Relaxed structures from a DFT study of Cl substituting for Ni at the coincidence interface of Pnma NiSi(010) with Ta-terminated WC-type TaN(0001)

They can include metastable forms and reference structures, such as a clean host or a free molecule. Learned potentials proposed many of the starting structures, and made any amorphous part.

A periodic cell (ClN57Ni71Si72Ta76), relaxed in r2SCAN with the first 58 atoms held:
277
Lattice="5.1101 5.5699 0 -15.3303 11.1397 0 -0.7997 1.3897 23.2833" pbc="T T T"
Ni -5.706 10.782 0.133
Si 3.203 4.311 0.188
Ni 1.537 6.147 0.25
Si -11.714 9.911 0.244
Ni -13.407 11.469 0.21
Si -9.02 13.521 0.212
Ni -1.057 0.913 0.331
Si 0.641 2.353 0.281
Si -1.726 4.547 0.31
Si -9.802 7.371 0.289
Si -7.123 8.72 0.261
Ni -8.191 11.133 0.304
Ni -10.764 12.067 0.304
Ni -5.947 6.6 0.428
Ni -0.877 6.773 0.406
Si -4.217 8.342 0.368
Si -1.801 9.191 0.352
Ni -3.2 11.145 0.428
Ni -3.438 6.082 0.469
Si 0.846 8.458 0.471
N -1.903 2.437 19.924
N 2.139 5.364 19.903
N 0.242 7.666 19.917
N -12.416 11.509 19.925
N -9.488 11.824 19.906
N -6.497 12.125 19.926
N -14.309 13.854 19.919
N -11.359 14.149 19.904
N -8.415 14.457 19.9
N -10.294 16.795 19.917
N -3.801 4.75 19.964
N -0.84 5.051 19.951
N -5.695 7.109 19.98
N -2.747 7.384 19.996
N -10.554 9.184 19.959
N -7.588 9.476 19.951
N -4.634 9.766 19.971
N -1.7 10.045 20.001
N -3.565 12.411 19.983
Ta 1.862 7.042 21.324
Ta -7.904 11.197 21.326
Ta -9.766 13.466 21.331
Ta -0.34 1.745 21.382
Ta 0.819 4.392 21.363
Ta -4.139 6.348 21.449
Ta -1.116 6.737 21.421
Ta -5.986 8.781 21.414
Ta -0.087 9.301 21.376
Ta -4.951 11.445 21.409
Ta -12.706 13.131 21.354
Ta -6.839 13.784 21.362
Ta -11.604 15.769 21.408
Ta -8.736 16.132 21.385
Ta -2.147 4.115 21.474
Ta -7.13 6.185 21.466
Ta -8.928 8.512 21.467
Ta -3.072 9.076 21.471
Ta -10.824 10.837 21.452
Ni -10.794 14.227 1.742
Si -7.117 12.458 1.8
Si -12.499 12.722 1.819
Si -9.953 16.378 1.753
Ni 1.782 3.722 1.89
Si 0.145 5.353 1.937
Si 2.627 7.226 1.946
Si -9.837 10.75 1.911
Ni -8.211 14.829 1.854
Ni -0.769 3.155 1.951
Ni -10.756 8.62 1.967
Ni -3.244 3.902 2.14
Si -4.975 5.385 2.102
Si -7.447 6.96 2.123
Ni -5.743 8.602 2.124
Si -2.34 7.158 2.157
Ni -0.645 8.703 2.227
Ni -8.211 9.208 2.196
Si -4.834 10.786 2.18
Ni -3.176 9.305 2.255
Si 3.496 4.324 3.446
Ni -0.751 0.951 3.459
Si 0.942 2.449 3.548
Ni -13.477 11.405 3.492
Ni -10.89 12.101 3.476
Si -9.201 13.595 3.485
Ni 1.81 5.88 3.609
Si -11.771 9.907 3.56
Ni -8.329 11.412 3.616
Si -1.583 4.424 3.699
Si -9.272 7.98 3.722
Ni -3.305 5.892 3.796
Ni -0.719 6.582 3.772
Si 0.973 8.091 3.786
Si -6.672 9.854 3.798
Ni -5.83 12.062 3.756
Ni -5.858 6.544 3.878
Si -4.199 8.064 3.854
Si -1.583 9.942 3.867
Ni -3.298 11.388 3.856
Si -12.505 12.688 5.139
Ni -10.841 14.212 5.138
Si -9.982 16.383 5.111
Ni -0.592 3.096 5.239
Ni 1.96 3.742 5.216
Si -9.99 10.823 5.205
Ni -8.295 14.877 5.187
Si 0.32 5.282 5.34
Si 2.835 7.145 5.254
Ni -10.877 8.632 5.31
Si -7.454 12.699 5.293
Ni -3.145 3.783 5.412
Si -2.327 7.165 5.441
Ni -8.328 9.289 5.359
Si -4.864 5.272 5.502
Si -7.46 7.113 5.51
Ni -0.614 8.672 5.484
Ni -3.209 9.31 5.522
Si -4.921 10.797 5.474
Ni -5.77 8.627 5.554
Ni -0.638 0.971 6.777
Ni -13.472 11.426 6.792
Si 0.993 2.506 6.913
Si -11.8 9.903 6.936
Ni -8.459 11.428 6.921
Ni -10.948 12.1 6.86
Si -9.286 13.646 6.854
Si -11.774 15.437 6.877
Si -1.458 4.39 6.985
Ni 1.975 5.909 7.016
Ni -0.641 6.596 6.975
Si -9.357 8.009 7.026
Ni -3.219 5.851 7.105
Si 1.071 8.092 7.112
Ni -3.322 11.375 7.144
Ni -5.93 12.094 7.072
Ni -5.839 6.528 7.18
Si -4.143 8.045 7.234
Si -6.825 9.89 7.151
Si -1.602 9.894 7.206
Si -9.993 16.447 8.425
Si -12.5 12.622 8.514
Ni -8.306 14.941 8.509
Ni -0.408 3.268 8.649
Ni 2.053 3.668 8.557
Si 0.406 5.371 8.576
Si 3.124 7.157 8.572
Si -10.016 10.866 8.57
Si -7.636 12.734 8.607
Ni -10.79 14.215 8.551
Ni -2.979 3.789 8.704
Si -2.17 7.038 8.733
Ni -10.994 8.628 8.739
Ni -8.443 9.195 8.673
Si -4.958 10.885 8.748
Si -4.813 5.251 8.797
Si -7.52 7.095 8.823
Ni -5.841 8.635 8.801
Ni -0.499 8.638 8.774
Ni -3.216 9.306 8.895
Ni -13.571 11.467 10.161
Ni -11.056 12.06 10.331
Ni -3.249 5.673 10.435
Ni -5.88 6.548 10.435
Ni -0.022 6.76 10.386
Si 0.955 2.549 10.458
Si -1.174 4.794 10.495
Si 4.591 6.073 10.53
Si -9.764 7.674 10.497
Si -12.008 9.88 10.502
Ni -6.469 11.964 10.5
Si -9.359 14.766 10.497
Ni -1.678 2.552 10.638
Si -4.264 7.971 10.589
Si -7.31 9.699 10.608
Si -1.466 10.009 10.616
Ni -3.214 11.514 10.574
Si -8.769 12.171 10.633
Si -11.784 14.241 10.551
Si 1.161 8.793 10.655
Ni -9.683 9.942 10.686
Ni -2.087 7.894 10.779
Ni -5.056 9.988 10.76
Cl 1.949 5.388 11.083
Ta 0.607 4.342 12.737
Ta 1.749 7.059 12.742
Ta -13.781 10.524 12.713
Ta -12.744 13.138 12.653
Ta -9.761 13.47 12.701
Ta -6.715 13.791 12.655
Ta -11.641 15.807 12.697
Ta -0.369 1.732 12.783
Ta -2.311 4.093 12.768
Ta -7.036 6.119 12.791
Ta -4.112 6.442 12.781
Ta -1.21 6.649 12.768
Ta -8.821 8.507 12.774
Ta -5.968 8.754 12.773
Ta -3.08 9.165 12.76
Ta -0.131 9.342 12.775
Ta -10.803 10.883 12.764
Ta -7.836 11.157 12.784
Ta -4.908 11.485 12.772
N -11.372 14.146 14.141
N -1.974 2.407 14.203
N 0.995 2.718 14.19
N -3.868 4.769 14.238
N -0.907 5.039 14.223
N 2.064 5.34 14.162
N -8.642 6.833 14.239
N -5.694 7.112 14.249
N -2.777 7.422 14.22
N 0.178 7.675 14.206
N -10.514 9.183 14.178
N -7.543 9.473 14.239
N -4.648 9.777 14.224
N -1.701 10.055 14.246
N -12.427 11.504 14.181
N -9.445 11.814 14.207
N -6.482 12.124 14.207
N -8.37 14.448 14.156
N -10.283 16.775 14.183
Ta -0.346 1.731 15.625
Ta -2.238 4.074 15.647
Ta 0.729 4.371 15.612
Ta -1.161 6.715 15.646
Ta 1.801 7.005 15.619
Ta -8.928 8.495 15.646
Ta -10.817 10.836 15.62
Ta -7.849 11.138 15.637
Ta -12.71 13.171 15.591
Ta -9.742 13.473 15.597
Ta -6.776 13.776 15.601
Ta -11.64 15.805 15.594
Ta -8.671 16.105 15.603
Ta -7.059 6.145 15.673
Ta -4.108 6.43 15.664
Ta -5.977 8.786 15.661
Ta -3.032 9.072 15.661
Ta -0.082 9.355 15.655
Ta -4.897 11.429 15.651
N 2.089 5.347 17.044
N -12.431 11.515 17.047
N -14.315 13.857 17.049
N -11.359 14.151 17.033
N -8.393 14.452 17.04
N -10.282 16.783 17.047
N -1.946 2.421 17.066
N -3.833 4.763 17.098
N -0.875 5.057 17.079
N -5.707 7.116 17.112
N -2.758 7.406 17.105
N 0.198 7.696 17.08
N -10.546 9.179 17.066
N -7.584 9.47 17.088
N -4.628 9.761 17.102
N -1.68 10.046 17.112
N -9.471 11.814 17.055
N -6.506 12.118 17.069
N -3.551 12.405 17.103
Ta -0.33 1.742 18.498
Ta -2.211 4.082 18.536
Ta 0.75 4.376 18.5
Ta -1.141 6.716 18.534
Ta 1.827 7.014 18.492
Ta -8.936 8.497 18.541
Ta -5.979 8.78 18.545
Ta -0.064 9.354 18.534
Ta -10.824 10.834 18.515
Ta -7.862 11.133 18.502
Ta -4.902 11.426 18.536
Ta -12.706 13.175 18.484
Ta -9.75 13.475 18.477
Ta -6.786 13.776 18.503
Ta -11.628 15.812 18.489
Ta -8.67 16.109 18.494
Ta -7.057 6.14 18.563
Ta -4.098 6.424 18.557
Ta -3.022 9.066 18.563

A periodic cell (ClN57Ni71Si72Ta76), relaxed in r2SCAN with the first 58 atoms held:
277
Lattice="5.1101 5.5699 0 -15.3303 11.1397 0 -0.7997 1.3897 23.2833" pbc="T T T"
Ni -5.706 10.782 0.133
Si 3.203 4.311 0.188
Ni 1.537 6.147 0.25
Si -11.714 9.911 0.244
Ni -13.407 11.469 0.21
Si -9.02 13.521 0.212
Ni -1.057 0.913 0.331
Si 0.641 2.353 0.281
Si -1.726 4.547 0.31
Si -9.802 7.371 0.289
Si -7.123 8.72 0.261
Ni -8.191 11.133 0.304
Ni -10.764 12.067 0.304
Ni -5.947 6.6 0.428
Ni -0.877 6.773 0.406
Si -4.217 8.342 0.368
Si -1.801 9.191 0.352
Ni -3.2 11.145 0.428
Ni -3.438 6.082 0.469
Si 0.846 8.458 0.471
N -1.903 2.437 19.924
N 2.139 5.364 19.903
N 0.242 7.666 19.917
N -12.416 11.509 19.925
N -9.488 11.824 19.906
N -6.497 12.125 19.926
N -14.309 13.854 19.919
N -11.359 14.149 19.904
N -8.415 14.457 19.9
N -10.294 16.795 19.917
N -3.801 4.75 19.964
N -0.84 5.051 19.951
N -5.695 7.109 19.98
N -2.747 7.384 19.996
N -10.554 9.184 19.959
N -7.588 9.476 19.951
N -4.634 9.766 19.971
N -1.7 10.045 20.001
N -3.565 12.411 19.983
Ta 1.862 7.042 21.324
Ta -7.904 11.197 21.326
Ta -9.766 13.466 21.331
Ta -0.34 1.745 21.382
Ta 0.819 4.392 21.363
Ta -4.139 6.348 21.449
Ta -1.116 6.737 21.421
Ta -5.986 8.781 21.414
Ta -0.087 9.301 21.376
Ta -4.951 11.445 21.409
Ta -12.706 13.131 21.354
Ta -6.839 13.784 21.362
Ta -11.604 15.769 21.408
Ta -8.736 16.132 21.385
Ta -2.147 4.115 21.474
Ta -7.13 6.185 21.466
Ta -8.928 8.512 21.467
Ta -3.072 9.076 21.471
Ta -10.824 10.837 21.452
Ni -10.796 14.222 1.741
Si -9.952 16.372 1.746
Si -7.129 12.47 1.812
Si -12.502 12.718 1.82
Ni -0.771 3.148 1.942
Ni 1.781 3.719 1.889
Si 0.146 5.342 1.926
Si 2.623 7.218 1.945
Si -9.829 10.761 1.923
Ni -8.209 14.829 1.859
Ni -10.75 8.628 1.972
Ni -3.237 3.899 2.136
Si -4.965 5.378 2.092
Si -7.441 6.975 2.128
Si -2.347 7.164 2.149
Ni -5.734 8.626 2.125
Ni -0.643 8.702 2.217
Ni -8.199 9.227 2.2
Si -4.821 10.812 2.184
Ni -3.173 9.317 2.259
Ni -0.755 0.946 3.44
Si 3.493 4.317 3.446
Si 0.933 2.447 3.542
Ni -13.486 11.407 3.496
Ni -10.892 12.112 3.481
Si -9.202 13.605 3.495
Ni 1.804 5.867 3.61
Si -11.767 9.917 3.564
Ni -8.324 11.428 3.644
Si -1.58 4.413 3.695
Ni -0.719 6.573 3.744
Si -9.262 8.012 3.734
Ni -3.291 5.887 3.796
Si -4.177 8.064 3.848
Si 0.973 8.082 3.77
Si -6.659 9.881 3.805
Ni -5.819 12.089 3.759
Ni -5.832 6.548 3.861
Si -1.564 9.945 3.859
Ni -3.277 11.409 3.873
Si -12.526 12.702 5.137
Ni -10.846 14.219 5.148
Si -10.005 16.398 5.12
Ni -0.604 3.083 5.238
Ni 1.943 3.737 5.214
Si 2.835 7.134 5.231
Si -9.992 10.857 5.222
Ni -8.301 14.899 5.188
Si 0.285 5.271 5.331
Ni -10.87 8.654 5.328
Si -7.436 12.717 5.319
Ni -3.14 3.764 5.409
Si -2.291 7.151 5.443
Ni -8.313 9.321 5.384
Si -4.839 5.254 5.478
Si -7.406 7.163 5.473
Ni -0.591 8.647 5.469
Ni -3.176 9.311 5.495
Si -4.902 10.835 5.49
Ni -5.726 8.657 5.55
Ni -0.69 0.965 6.812
Ni -13.515 11.45 6.799
Ni -10.979 12.167 6.849
Si 0.949 2.518 6.925
Ni 1.932 5.864 6.927
Si -11.83 9.962 6.908
Ni -8.451 11.451 6.939
Si -9.285 13.678 6.873
Si -11.782 15.421 6.886
Si -1.464 4.37 6.984
Ni -0.608 6.551 7.036
Si -9.319 8.01 7.018
Ni -3.223 11.379 7.048
Ni -3.199 5.843 7.102
Ni -5.776 6.517 7.145
Si 1.074 8.062 7.107
Si -6.737 9.966 7.132
Si -4.086 8.042 7.205
Si -1.538 9.867 7.189
Ni -5.901 12.12 7.164
Si -10.022 16.44 8.435
Si -10.094 10.909 8.524
Si -12.578 12.648 8.528
Ni -8.302 14.976 8.548
Ni 2 3.711 8.565
Si 3.01 7.07 8.599
Ni -8.38 9.323 8.571
Si -7.667 12.809 8.614
Ni -10.825 14.188 8.611
Ni -0.486 3.248 8.665
Ni -2.999 3.759 8.703
Si 0.504 5.397 8.731
Si -2.145 7.011 8.739
Si -7.416 7.092 8.729
Ni -10.953 8.703 8.651
Ni -5.761 8.652 8.745
Si -4.746 10.881 8.71
Si -4.787 5.246 8.811
Ni -0.475 8.612 8.807
Ni -3.125 9.263 8.879
Si -9.328 7.85 10.096
Ni -13.678 11.462 10.16
Ni 2.285 5.606 10.414
Ni -3.188 5.668 10.42
Ni -5.875 6.572 10.423
Ni -11.255 12.147 10.368
Si 0.852 2.571 10.475
Si -1.121 4.707 10.519
Si -12.053 9.898 10.53
Ni -3.23 11.484 10.496
Si -12.085 14.567 10.503
Si -9.477 14.769 10.499
Ni -1.756 2.466 10.644
Si 4.491 6.008 10.599
Ni 0.123 6.674 10.578
Si -4.189 7.926 10.57
Ni -9.735 10.018 10.594
Si -1.447 10.021 10.627
Si -9.049 12.197 10.562
Si 1.144 8.776 10.667
Si -7.379 9.363 10.666
Ni -5.073 9.904 10.714
Ni -1.997 7.871 10.78
Cl -6.433 12.226 11.154
Ta -12.753 13.178 12.643
Ta 0.71 4.402 12.653
Ta 1.784 6.99 12.704
Ta -8.852 8.464 12.723
Ta -13.828 10.548 12.697
Ta -7.899 11.138 12.744
Ta -9.788 13.483 12.711
Ta -11.668 15.834 12.741
Ta -0.368 1.767 12.799
Ta -2.319 4.082 12.762
Ta -7.039 6.096 12.793
Ta -4.117 6.417 12.776
Ta -1.198 6.628 12.78
Ta -5.983 8.729 12.764
Ta -3.068 9.14 12.758
Ta -0.132 9.319 12.785
Ta -10.833 10.887 12.765
Ta -4.876 11.435 12.812
Ta -6.776 13.896 12.781
N -1.961 2.411 14.196
N 1.005 2.732 14.179
N -3.866 4.757 14.238
N -0.891 5.031 14.207
N 2.073 5.356 14.164
N -8.643 6.814 14.242
N -2.777 7.407 14.216
N 0.178 7.661 14.201
N -10.531 9.194 14.214
N -7.577 9.456 14.204
N -4.646 9.762 14.229
N -12.447 11.52 14.172
N -9.456 11.819 14.196
N -6.503 12.112 14.217
N -11.385 14.153 14.165
N -8.387 14.465 14.179
N -10.291 16.795 14.196
N -5.698 7.096 14.251
N -1.701 10.041 14.25
Ta -0.342 1.741 15.625
Ta -2.232 4.073 15.638
Ta 0.733 4.374 15.597
Ta -1.158 6.71 15.643
Ta 1.804 7.009 15.611
Ta -8.936 8.49 15.639
Ta -10.822 10.842 15.625
Ta -7.858 11.132 15.623
Ta -12.714 13.178 15.593
Ta -9.749 13.479 15.604
Ta -6.782 13.773 15.628
Ta -11.639 15.811 15.609
Ta -8.677 16.115 15.609
Ta -7.062 6.137 15.674
Ta -4.11 6.422 15.662
Ta -5.984 8.776 15.655
Ta -3.036 9.063 15.661
Ta -0.082 9.348 15.654
Ta -4.906 11.42 15.657
N 2.087 5.351 17.045
N -12.435 11.519 17.05
N -14.315 13.863 17.048
N -11.361 14.153 17.04
N -8.399 14.455 17.05
N -1.946 2.424 17.064
N -3.833 4.76 17.097
N -0.872 5.054 17.075
N -5.71 7.112 17.11
N -2.76 7.401 17.105
N 0.2 7.693 17.078
N -10.545 9.179 17.072
N -7.591 9.465 17.081
N -4.633 9.753 17.103
N -1.682 10.04 17.112
N -9.474 11.814 17.056
N -6.513 12.11 17.071
N -3.554 12.401 17.102
N -10.282 16.789 17.053
Ta -0.331 1.745 18.498
Ta -2.211 4.083 18.534
Ta 0.749 4.378 18.498
Ta -1.141 6.715 18.532
Ta 1.826 7.015 18.491
Ta -8.938 8.495 18.539
Ta -5.982 8.777 18.543
Ta -0.065 9.352 18.534
Ta -10.825 10.834 18.516
Ta -7.865 11.13 18.5
Ta -4.904 11.423 18.536
Ta -12.707 13.177 18.486
Ta -9.752 13.476 18.48
Ta -6.788 13.775 18.508
Ta -11.629 15.815 18.493
Ta -8.672 16.111 18.497
Ta -7.059 6.138 18.563
Ta -4.099 6.422 18.556
Ta -3.024 9.063 18.562

A periodic cell (ClN57Ni71Si72Ta76), relaxed in r2SCAN with the first 58 atoms held:
277
Lattice="5.1101 5.5699 0 -15.3303 11.1397 0 -0.7997 1.3897 23.2833" pbc="T T T"
Ni -5.706 10.782 0.133
Si 3.203 4.311 0.188
Ni 1.537 6.147 0.25
Si -11.714 9.911 0.244
Ni -13.407 11.469 0.21
Si -9.02 13.521 0.212
Ni -1.057 0.913 0.331
Si 0.641 2.353 0.281
Si -1.726 4.547 0.31
Si -9.802 7.371 0.289
Si -7.123 8.72 0.261
Ni -8.191 11.133 0.304
Ni -10.764 12.067 0.304
Ni -5.947 6.6 0.428
Ni -0.877 6.773 0.406
Si -4.217 8.342 0.368
Si -1.801 9.191 0.352
Ni -3.2 11.145 0.428
Ni -3.438 6.082 0.469
Si 0.846 8.458 0.471
N -1.903 2.437 19.924
N 2.139 5.364 19.903
N 0.242 7.666 19.917
N -12.416 11.509 19.925
N -9.488 11.824 19.906
N -6.497 12.125 19.926
N -14.309 13.854 19.919
N -11.359 14.149 19.904
N -8.415 14.457 19.9
N -10.294 16.795 19.917
N -3.801 4.75 19.964
N -0.84 5.051 19.951
N -5.695 7.109 19.98
N -2.747 7.384 19.996
N -10.554 9.184 19.959
N -7.588 9.476 19.951
N -4.634 9.766 19.971
N -1.7 10.045 20.001
N -3.565 12.411 19.983
Ta 1.862 7.042 21.324
Ta -7.904 11.197 21.326
Ta -9.766 13.466 21.331
Ta -0.34 1.745 21.382
Ta 0.819 4.392 21.363
Ta -4.139 6.348 21.449
Ta -1.116 6.737 21.421
Ta -5.986 8.781 21.414
Ta -0.087 9.301 21.376
Ta -4.951 11.445 21.409
Ta -12.706 13.131 21.354
Ta -6.839 13.784 21.362
Ta -11.604 15.769 21.408
Ta -8.736 16.132 21.385
Ta -2.147 4.115 21.474
Ta -7.13 6.185 21.466
Ta -8.928 8.512 21.467
Ta -3.072 9.076 21.471
Ta -10.824 10.837 21.452
Ni -10.813 14.229 1.744
Si -9.97 16.38 1.75
Si -7.191 12.499 1.827
Si -12.518 12.724 1.821
Ni -0.784 3.161 1.947
Ni 1.767 3.727 1.892
Si 0.133 5.353 1.931
Si 2.611 7.234 1.944
Si -9.862 10.771 1.927
Ni -8.231 14.837 1.859
Ni -10.782 8.633 1.971
Ni -3.259 3.917 2.142
Si -4.981 5.403 2.104
Si -7.474 6.994 2.108
Si -2.37 7.189 2.143
Ni -5.766 8.652 2.115
Ni -0.664 8.726 2.226
Ni -8.236 9.236 2.19
Si -4.859 10.833 2.187
Ni -3.2 9.34 2.259
Ni -0.782 0.958 3.447
Si 3.469 4.332 3.446
Si 0.906 2.456 3.543
Ni -13.52 11.416 3.499
Ni -10.932 12.123 3.491
Si -9.249 13.63 3.506
Ni 1.78 5.892 3.605
Si -11.812 9.924 3.569
Ni -8.38 11.446 3.642
Si -1.611 4.443 3.694
Ni -0.752 6.601 3.746
Si -9.314 8.039 3.736
Ni -3.328 5.929 3.796
Si -4.237 8.104 3.844
Si 0.939 8.105 3.774
Si -6.713 9.907 3.791
Si -1.607 9.998 3.848
Ni -3.331 11.449 3.849
Ni -5.875 12.12 3.752
Ni -5.892 6.597 3.854
Si -10.049 16.418 5.14
Ni -0.641 3.109 5.244
Ni 1.913 3.751 5.195
Si 2.791 7.172 5.234
Si -10.059 10.877 5.243
Si -12.561 12.685 5.161
Ni -10.902 14.231 5.158
Ni -8.357 14.913 5.218
Si 0.267 5.296 5.32
Ni -10.937 8.682 5.333
Si -7.511 12.744 5.314
Ni -3.201 3.816 5.389
Si -2.344 7.23 5.42
Ni -8.382 9.357 5.375
Si -4.901 5.342 5.488
Si -7.497 7.193 5.494
Ni -5.811 8.704 5.545
Ni -0.65 8.729 5.475
Ni -3.255 9.389 5.471
Si -4.976 10.878 5.476
Ni -0.748 0.982 6.835
Ni -13.575 11.436 6.838
Si 0.954 2.477 6.862
Si -1.542 4.43 6.949
Ni -11.035 12.138 6.9
Si -9.369 13.711 6.899
Si -11.824 15.461 6.886
Ni 1.886 5.918 6.954
Ni -0.653 6.619 6.99
Si -9.429 8.09 7.043
Si -11.891 9.933 6.981
Ni -8.526 11.497 6.952
Ni -3.256 5.93 7.06
Si 1.003 8.132 7.093
Si -6.872 9.972 7.147
Si -1.663 10.038 7.119
Ni -3.383 11.474 7.114
Ni -5.996 12.173 7.1
Ni -5.872 6.629 7.171
Si -4.171 8.153 7.202
Ni -0.531 3.142 8.487
Ni 1.96 3.652 8.508
Si 0.349 5.268 8.543
Si -2.191 7.247 8.579
Si 2.914 7.179 8.589
Ni -0.573 8.87 8.649
Si -10.094 10.95 8.614
Si -12.623 12.599 8.597
Si -7.718 12.809 8.645
Ni -10.89 14.222 8.591
Ni -8.433 15.037 8.6
Si -10.162 16.537 8.579
Ni -3.081 3.836 8.652
Ni -8.502 9.292 8.655
Si -4.765 5.462 8.835
Si -7.592 7.198 8.794
Ni -11.101 8.71 8.811
Ni -5.872 8.715 8.768
Si -4.997 10.967 8.756
Ni -3.222 9.443 8.851
Ni -2.887 5.943 10.332
Ni -13.803 11.565 10.325
Si 0.769 2.705 10.445
Ni -5.962 6.77 10.418
Ni -11.148 12.164 10.384
Si -0.871 4.767 10.508
Ni 1.745 5.046 10.543
Si 3.888 6.033 10.543
Si -9.844 7.709 10.522
Si -12.119 10.014 10.539
Ni -6.531 11.982 10.516
Si -12.059 14.434 10.501
Ni -1.776 2.68 10.612
Si -4.195 8.015 10.556
Si -7.333 9.696 10.598
Si -1.391 10.192 10.617
Ni -3.254 11.598 10.57
Si -9.585 14.811 10.562
Si -3.821 4.041 10.737
Ni -2.009 8.092 10.667
Ni -9.752 9.972 10.69
Ni -5.065 10.003 10.744
Si -8.848 12.203 10.654
Cl 0.274 7.349 11.008
Ta -0.298 1.67 12.7
Ta -4.094 6.394 12.72
Ta 1.902 6.945 12.713
Ta -3.051 9.155 12.736
Ta -13.714 10.467 12.743
Ta -12.732 13.128 12.667
Ta -6.692 13.783 12.672
Ta -11.632 15.763 12.715
Ta -2.231 4.078 12.775
Ta 0.716 4.31 12.761
Ta -7.007 6.129 12.8
Ta -1.184 6.612 12.765
Ta -8.805 8.498 12.763
Ta -5.942 8.752 12.763
Ta -0.137 9.291 12.784
Ta -10.775 10.888 12.783
Ta -7.821 11.149 12.777
Ta -4.889 11.477 12.772
Ta -9.733 13.457 12.759
N -1.925 2.38 14.186
N 1.038 2.679 14.188
N -3.831 4.74 14.209
N -0.85 5.019 14.23
N 2.107 5.315 14.173
N -8.619 6.823 14.234
N -5.667 7.102 14.235
N -2.753 7.39 14.179
N 0.222 7.648 14.21
N -10.49 9.169 14.186
N -7.52 9.465 14.231
N -4.62 9.767 14.215
N -1.663 10.045 14.235
N -12.397 11.484 14.196
N -9.42 11.797 14.229
N -6.466 12.117 14.206
N -11.341 14.116 14.173
N -8.339 14.421 14.196
N -10.247 16.745 14.174
Ta -0.317 1.713 15.607
Ta -2.208 4.056 15.639
Ta 0.756 4.351 15.622
Ta -4.08 6.413 15.641
Ta -1.132 6.699 15.637
Ta 1.831 6.989 15.609
Ta -8.903 8.483 15.643
Ta -3.007 9.056 15.645
Ta -0.053 9.336 15.646
Ta -10.793 10.82 15.633
Ta -7.825 11.124 15.639
Ta -4.872 11.416 15.648
Ta -12.687 13.153 15.601
Ta -9.719 13.456 15.621
Ta -6.751 13.761 15.612
Ta -11.612 15.787 15.603
Ta -8.648 16.09 15.616
Ta -7.034 6.131 15.669
Ta -5.95 8.772 15.654
N -14.3 13.842 17.05
N -11.344 14.14 17.044
N -10.267 16.775 17.049
N -1.927 2.409 17.06
N -3.814 4.754 17.087
N -0.857 5.046 17.076
N 2.107 5.339 17.05
N -5.688 7.106 17.104
N -2.741 7.395 17.093
N 0.217 7.684 17.071
N -10.527 9.167 17.073
N -7.566 9.459 17.087
N -4.608 9.749 17.097
N -1.664 10.034 17.105
N -12.414 11.503 17.058
N -9.453 11.801 17.067
N -6.487 12.106 17.073
N -3.532 12.395 17.101
N -8.375 14.441 17.054
Ta -0.322 1.737 18.495
Ta -2.202 4.078 18.532
Ta 0.758 4.371 18.502
Ta -4.088 6.419 18.549
Ta -1.132 6.711 18.529
Ta 1.836 7.01 18.489
Ta -8.926 8.49 18.541
Ta -5.968 8.774 18.541
Ta -0.053 9.348 18.529
Ta -10.815 10.827 18.52
Ta -7.851 11.126 18.503
Ta -4.892 11.419 18.534
Ta -12.698 13.17 18.489
Ta -9.742 13.469 18.484
Ta -6.776 13.77 18.507
Ta -11.62 15.808 18.493
Ta -8.662 16.104 18.499
Ta -7.047 6.133 18.559
Ta -3.012 9.059 18.556
